Relaxed surfaces of Rh2Bi (Pnma)

Miller indices refer to the conventional cell with roughly a = 5.8 Å, b = 4.3 Å, c = 8.1 Å. A slab's termination, or an adsorbate's site, needn't be the most stable one. Unless it was free, the lattice is the bulk crystal's, which may come from another functional.

A (100) slab (8 Bi and 16 Rh atoms), relaxed in RPBE with the first 10 atoms held:
24
Lattice="4.3401 0 0 0 8.351 0 0 0 25.7741" pbc="T T F"
Rh 1.085 3.58 10.818
Bi 1.085 0.876 11.113
Bi 3.255 5.052 11.673
Rh 3.255 7.755 11.969
Rh 3.255 2.417 12.569
Rh 1.085 5.933 13.205
Rh 1.085 0.596 13.805
Bi 1.085 3.299 14.101
Bi 3.255 7.475 14.661
Rh 3.255 4.771 14.956
Rh 1.085 5.795 7.585
Bi 3.255 7.344 7.836
Bi 1.085 3.128 8.043
Rh 1.085 0.406 8.474
Rh 3.255 4.728 9.046
Rh 3.255 1.988 9.707
Rh 1.085 6.437 10.213
Rh 3.255 1.914 15.561
Rh 1.085 6.363 16.067
Rh 1.085 3.623 16.728
Rh 3.255 7.945 17.3
Bi 3.255 5.223 17.731
Bi 1.085 1.007 17.939
Rh 3.255 2.556 18.189

A (100) slab (8 Bi and 16 Rh atoms), relaxed in RPBE with the first 12 atoms held:
24
Lattice="4.3401 0 0 0 8.351 0 0 0 25.7741" pbc="T T F"
Rh 1.085 5.795 6.335
Bi 3.255 7.344 6.586
Bi 1.085 3.128 6.793
Rh 1.085 0.406 7.224
Rh 3.255 4.728 7.796
Rh 3.255 1.988 8.457
Rh 1.085 6.437 8.963
Rh 1.085 3.58 9.568
Bi 1.085 0.876 9.863
Bi 3.255 5.052 10.423
Rh 3.255 7.755 10.719
Rh 3.255 2.417 11.319
Rh 1.085 6.051 11.969
Rh 1.085 0.688 12.563
Bi 1.085 3.387 12.826
Bi 3.255 7.691 13.426
Rh 3.255 4.915 13.77
Rh 3.255 2.086 14.32
Rh 1.085 6.524 14.79
Rh 1.085 3.795 15.459
Rh 3.255 8.117 16.066
Bi 3.255 5.4 16.508
Bi 1.085 1.188 16.708
Rh 3.255 2.734 16.947

A (100) slab with OH added as an adsorbate (16 Bi, 1 H, 1 O and 32 Rh atoms), relaxed in RPBE with the first 24 atoms held:
50
Lattice="-8.6801 0 0 -4.3401 -8.351 0 0 0 25.7741" pbc="T T F"
Rh -7.595 -2.556 6.335
Rh -3.255 -2.556 6.335
Bi -5.425 -1.007 6.586
Bi -1.085 -1.007 6.586
Bi -7.595 -5.223 6.793
Bi -3.255 -5.223 6.793
Rh -11.935 -7.945 7.224
Rh -7.595 -7.945 7.224
Rh -9.765 -3.623 7.796
Rh -5.425 -3.623 7.796
Rh -9.765 -6.363 8.457
Rh -5.425 -6.363 8.457
Rh -7.595 -1.914 8.963
Rh -3.255 -1.914 8.963
Rh -7.595 -4.771 9.568
Rh -3.255 -4.771 9.568
Bi -11.935 -7.475 9.863
Bi -7.595 -7.475 9.863
Bi -9.765 -3.299 10.423
Bi -5.425 -3.299 10.423
Rh -5.425 -0.596 10.719
Rh -1.085 -0.596 10.719
Rh -9.765 -5.933 11.319
Rh -5.425 -5.933 11.319
Rh -7.587 -2.322 11.985
Rh -3.263 -2.322 11.985
Rh -11.939 -7.661 12.559
Rh -7.592 -7.661 12.559
Bi -7.599 -4.969 12.849
Bi -3.251 -4.969 12.849
Bi -5.425 -0.653 13.426
Bi -1.085 -0.682 13.407
Rh -9.765 -3.451 13.796
Rh -5.425 -3.43 13.822
Rh -5.425 -6.271 14.256
Rh -9.765 -6.31 14.43
Rh -7.603 -1.827 14.794
Rh -3.247 -1.827 14.794
Rh -7.658 -4.55 15.492
Rh -3.192 -4.55 15.492
Rh -1.085 -0.186 16.023
Rh -5.425 -0.39 16.085
Bi -9.765 -2.89 16.515
Bi -11.849 -7.158 16.587
Bi -7.682 -7.158 16.587
Bi -5.425 -3.05 16.556
Rh -5.425 -5.712 16.88
Rh -9.765 -5.522 17.198
O -9.765 -5.188 19.16
H -9.765 -6.035 19.639

A (100) slab with OH added as an adsorbate (16 Bi, 1 H, 1 O and 32 Rh atoms), relaxed in RPBE with the first 24 atoms held:
50
Lattice="-8.6801 0 0 -4.3401 -8.351 0 0 0 25.7741" pbc="T T F"
Rh -7.595 -2.556 6.335
Rh -3.255 -2.556 6.335
Bi -5.425 -1.007 6.586
Bi -1.085 -1.007 6.586
Bi -7.595 -5.223 6.793
Bi -3.255 -5.223 6.793
Rh -11.935 -7.945 7.224
Rh -7.595 -7.945 7.224
Rh -9.765 -3.623 7.796
Rh -5.425 -3.623 7.796
Rh -9.765 -6.363 8.457
Rh -5.425 -6.363 8.457
Rh -7.595 -1.914 8.963
Rh -3.255 -1.914 8.963
Rh -7.595 -4.771 9.568
Rh -3.255 -4.771 9.568
Bi -11.935 -7.475 9.863
Bi -7.595 -7.475 9.863
Bi -9.765 -3.299 10.423
Bi -5.425 -3.299 10.423
Rh -5.425 -0.596 10.719
Rh -1.085 -0.596 10.719
Rh -9.765 -5.933 11.319
Rh -5.425 -5.933 11.319
Rh -7.595 -2.314 11.932
Rh -3.255 -2.285 12.032
Rh -7.595 -7.584 12.544
Rh -11.935 -7.719 12.622
Bi -3.255 -4.963 12.69
Bi -7.595 -4.929 12.922
Bi -5.349 -0.67 13.436
Bi -1.161 -0.67 13.436
Rh -9.737 -3.415 13.836
Rh -5.453 -3.415 13.836
Rh -9.805 -6.252 14.308
Rh -5.385 -6.252 14.308
Rh -7.595 -1.709 14.769
Rh -3.255 -1.97 14.921
Rh -3.255 -4.633 15.287
Rh -7.595 -4.525 15.596
Bi -11.935 -7.497 16.023
Rh -5.062 -0.129 16.085
Rh -1.448 -0.129 16.085
Bi -9.713 -2.881 16.546
Bi -5.477 -2.881 16.546
Rh -10.109 -5.569 17.01
Rh -5.081 -5.569 17.01
Bi -7.595 -6.749 17.209
O -3.255 -5.545 18.289
H -3.255 -4.734 18.825

A (100) slab with OH added as an adsorbate (16 Bi, 1 H, 1 O and 32 Rh atoms), relaxed in RPBE with the first 24 atoms held:
50
Lattice="-8.6801 0 0 -4.3401 -8.351 0 0 0 25.7741" pbc="T T F"
Rh -7.595 -2.556 6.335
Rh -3.255 -2.556 6.335
Bi -5.425 -1.007 6.586
Bi -1.085 -1.007 6.586
Bi -7.595 -5.223 6.793
Bi -3.255 -5.223 6.793
Rh -11.935 -7.945 7.224
Rh -7.595 -7.945 7.224
Rh -9.765 -3.623 7.796
Rh -5.425 -3.623 7.796
Rh -9.765 -6.363 8.457
Rh -5.425 -6.363 8.457
Rh -7.595 -1.914 8.963
Rh -3.255 -1.914 8.963
Rh -7.595 -4.771 9.568
Rh -3.255 -4.771 9.568
Bi -11.935 -7.475 9.863
Bi -7.595 -7.475 9.863
Bi -9.765 -3.299 10.423
Bi -5.425 -3.299 10.423
Rh -5.425 -0.596 10.719
Rh -1.085 -0.596 10.719
Rh -9.765 -5.933 11.319
Rh -5.425 -5.933 11.319
Rh -7.602 -2.32 11.984
Rh -3.249 -2.321 11.984
Rh -11.932 -7.66 12.56
Rh -7.598 -7.66 12.56
Bi -7.592 -4.969 12.85
Bi -3.259 -4.969 12.849
Bi -5.425 -0.68 13.408
Bi -1.085 -0.651 13.425
Rh -9.765 -3.432 13.817
Rh -5.426 -3.448 13.796
Rh -9.766 -6.272 14.264
Rh -5.426 -6.301 14.43
Rh -7.591 -1.828 14.793
Rh -3.259 -1.827 14.792
Rh -7.533 -4.557 15.494
Rh -3.318 -4.554 15.492
Rh -5.424 -0.189 16.025
Rh -1.087 -0.377 16.08
Bi -9.766 -3.042 16.548
Bi -5.425 -2.889 16.51
Bi -12.014 -7.161 16.585
Bi -7.518 -7.161 16.594
Rh -9.766 -5.704 16.889
Rh -5.425 -5.503 17.189
O -5.429 -5.507 19.175
H -5.425 -4.609 19.545

A (100) slab with O2H added as an adsorbate (16 Bi, 1 H, 2 O and 32 Rh atoms), relaxed in RPBE with the first 24 atoms held:
51
Lattice="-8.6801 0 0 -4.3401 -8.351 0 0 0 25.7741" pbc="T T F"
Rh -7.595 -2.556 6.335
Rh -3.255 -2.556 6.335
Bi -5.425 -1.007 6.586
Bi -1.085 -1.007 6.586
Bi -7.595 -5.223 6.793
Bi -3.255 -5.223 6.793
Rh -11.935 -7.945 7.224
Rh -7.595 -7.945 7.224
Rh -9.765 -3.623 7.796
Rh -5.425 -3.623 7.796
Rh -9.765 -6.363 8.457
Rh -5.425 -6.363 8.457
Rh -7.595 -1.914 8.963
Rh -3.255 -1.914 8.963
Rh -7.595 -4.771 9.568
Rh -3.255 -4.771 9.568
Bi -11.935 -7.475 9.863
Bi -7.595 -7.475 9.863
Bi -9.765 -3.299 10.423
Bi -5.425 -3.299 10.423
Rh -5.425 -0.596 10.719
Rh -1.085 -0.596 10.719
Rh -9.765 -5.933 11.319
Rh -5.425 -5.933 11.319
Rh -7.601 -2.323 11.983
Rh -3.249 -2.323 11.982
Rh -11.932 -7.665 12.56
Rh -7.598 -7.664 12.561
Bi -7.591 -4.973 12.849
Bi -3.259 -4.973 12.848
Bi -5.425 -0.686 13.406
Bi -1.085 -0.655 13.427
Rh -5.425 -3.454 13.787
Rh -9.764 -3.437 13.809
Rh -9.767 -6.278 14.265
Rh -5.42 -6.304 14.44
Rh -7.592 -1.837 14.793
Rh -3.257 -1.833 14.79
Rh -7.529 -4.571 15.494
Rh -3.313 -4.559 15.492
Rh -5.42 -0.204 16.022
Rh -1.087 -0.373 16.086
Bi -9.761 -3.044 16.542
Bi -5.423 -2.896 16.504
Bi -11.999 -7.173 16.566
Bi -7.529 -7.176 16.602
Rh -9.764 -5.704 16.893
Rh -5.423 -5.525 17.177
O -5.394 -5.488 19.123
O -5.327 -4.156 19.783
H -5.324 -4.447 20.716

A (100) slab with O2H added as an adsorbate (16 Bi, 1 H, 2 O and 32 Rh atoms), relaxed in RPBE with the first 24 atoms held:
51
Lattice="-8.6801 0 0 -4.3401 -8.351 0 0 0 25.7741" pbc="T T F"
Rh -7.595 -2.556 6.335
Rh -3.255 -2.556 6.335
Bi -5.425 -1.007 6.586
Bi -1.085 -1.007 6.586
Bi -7.595 -5.223 6.793
Bi -3.255 -5.223 6.793
Rh -11.935 -7.945 7.224
Rh -7.595 -7.945 7.224
Rh -9.765 -3.623 7.796
Rh -5.425 -3.623 7.796
Rh -9.765 -6.363 8.457
Rh -5.425 -6.363 8.457
Rh -7.595 -1.914 8.963
Rh -3.255 -1.914 8.963
Rh -7.595 -4.771 9.568
Rh -3.255 -4.771 9.568
Bi -11.935 -7.475 9.863
Bi -7.595 -7.475 9.863
Bi -9.765 -3.299 10.423
Bi -5.425 -3.299 10.423
Rh -5.425 -0.596 10.719
Rh -1.085 -0.596 10.719
Rh -9.765 -5.933 11.319
Rh -5.425 -5.933 11.319
Rh -7.595 -2.319 11.936
Rh -3.255 -2.293 12.022
Rh -7.595 -7.59 12.547
Rh -11.935 -7.718 12.624
Bi -3.255 -4.964 12.699
Bi -7.595 -4.933 12.921
Bi -5.352 -0.677 13.432
Bi -1.158 -0.677 13.432
Rh -9.737 -3.42 13.836
Rh -5.453 -3.421 13.836
Rh -9.808 -6.256 14.301
Rh -5.382 -6.256 14.301
Rh -7.595 -1.714 14.775
Rh -3.255 -1.959 14.9
Rh -3.255 -4.612 15.301
Rh -7.595 -4.523 15.597
Bi -11.935 -7.489 15.988
Rh -5.069 -0.137 16.082
Rh -1.441 -0.137 16.081
Bi -9.724 -2.891 16.549
Bi -5.466 -2.891 16.549
Rh -10.102 -5.586 17.017
Rh -5.088 -5.586 17.017
Bi -7.595 -6.764 17.203
O -3.255 -5.643 18.224
O -3.255 -4.74 19.434
H -3.256 -5.419 20.136

A (100) slab with O2H added as an adsorbate (16 Bi, 1 H, 2 O and 32 Rh atoms), relaxed in RPBE with the first 24 atoms held:
51
Lattice="-8.6801 0 0 -4.3401 -8.351 0 0 0 25.7741" pbc="T T F"
Rh -7.595 -2.556 6.335
Rh -3.255 -2.556 6.335
Bi -5.425 -1.007 6.586
Bi -1.085 -1.007 6.586
Bi -7.595 -5.223 6.793
Bi -3.255 -5.223 6.793
Rh -11.935 -7.945 7.224
Rh -7.595 -7.945 7.224
Rh -9.765 -3.623 7.796
Rh -5.425 -3.623 7.796
Rh -9.765 -6.363 8.457
Rh -5.425 -6.363 8.457
Rh -7.595 -1.914 8.963
Rh -3.255 -1.914 8.963
Rh -7.595 -4.771 9.568
Rh -3.255 -4.771 9.568
Bi -11.935 -7.475 9.863
Bi -7.595 -7.475 9.863
Bi -9.765 -3.299 10.423
Bi -5.425 -3.299 10.423
Rh -5.425 -0.596 10.719
Rh -1.085 -0.596 10.719
Rh -9.765 -5.933 11.319
Rh -5.425 -5.933 11.319
Rh -3.247 -2.292 12
Rh -7.562 -2.278 12.071
Rh -11.976 -7.569 12.537
Rh -7.62 -7.692 12.594
Bi -7.599 -4.937 12.764
Bi -3.22 -4.885 12.936
Bi -1.032 -0.776 13.38
Bi -5.489 -0.719 13.475
Rh -5.358 -3.412 13.892
Rh -9.738 -3.478 14.009
Rh -9.823 -6.407 14.208
Rh -5.5 -6.333 14.163
Rh -3.17 -1.651 14.95
Rh -7.553 -1.965 14.992
Rh -7.503 -4.705 15.414
Rh -7.577 -7.326 15.741
Rh -3.25 -4.509 15.66
Rh -0.904 -0.268 16
Bi -11.621 -7.244 16.25
O -4.085 -0.605 16.349
Rh -5.501 -5.992 16.738
Bi -5.491 -3.186 16.653
Bi -9.768 -2.954 16.72
Rh -9.532 -5.651 16.795
Bi -7.548 -6.235 18.509
H -3.73 -0.406 18.456
O -7.822 -8.228 19.24
